Relaxed crystal structures

EuS2 (P21/c), relaxed in r2SCAN:
{"group": "P2_1/c", "cell": {"a": 8.333, "b": 4.024, "c": 7.874, "beta": 90.43}, "sites": [["Eu", "4e", 0.2086, 0.2379, 0.3706], ["S", "4e", 0.1368, 0.7429, 0.1237], ["S", "4e", 0.4996, 0.6675, 0.4011]]}

ThS2 (Pnma), relaxed in r2SCAN:
{"group": "Pnma", "cell": {"a": 7.289, "b": 4.309, "c": 8.65}, "sites": [["Th", "4c", 0.25, 0.25, 0.1164], ["S", "4c", 0.1395, 0.25, 0.4287], ["S", "4c", 0.0273, 0.25, 0.8353]]}

BeS2 (Pa-3), relaxed in r2SCAN:
{"group": "Pa-3", "cell": {"a": 5.546}, "sites": [["Be", "4a", 0, 0, 0], ["S", "8c", 0.3925, 0.3925, 0.3925]]}

BeS2 (I-42d), relaxed in r2SCAN:
{"group": "I-42d", "cell": {"a": 9.314, "c": 4.758}, "sites": [["Be", "8d", 0.0614, 0.25, 0.125], ["S", "16e", 0.1737, 0.0596, 0.2169]]}

MgS2 (Pnnm), relaxed in r2SCAN:
{"group": "Pnnm", "cell": {"a": 4.933, "b": 6.112, "c": 3.868}, "sites": [["Mg", "2a", 0, 0, 0], ["S", "4g", 0.1704, 0.398, 0]]}

FeS2 (Pa-3), relaxed in r2SCAN:
{"group": "Pa-3", "cell": {"a": 5.403}, "sites": [["Fe", "4a", 0, 0, 0], ["S", "8c", 0.385, 0.385, 0.385]]}

MgS2 (R-3m), relaxed in r2SCAN:
{"group": "R-3m", "cell": {"a": 3.942, "c": 13.716}, "sites": [["Mg", "3a", 0, 0, 0], ["S", "6c", 0, 0, 0.4239]]}

MgS2 (P-421m), relaxed in r2SCAN:
{"group": "P-42_1m", "cell": {"a": 5.557, "c": 4.008}, "sites": [["Mg", "2a", 0, 0, 0], ["S", "4e", 0.1336, 0.6336, 0.3058]]}
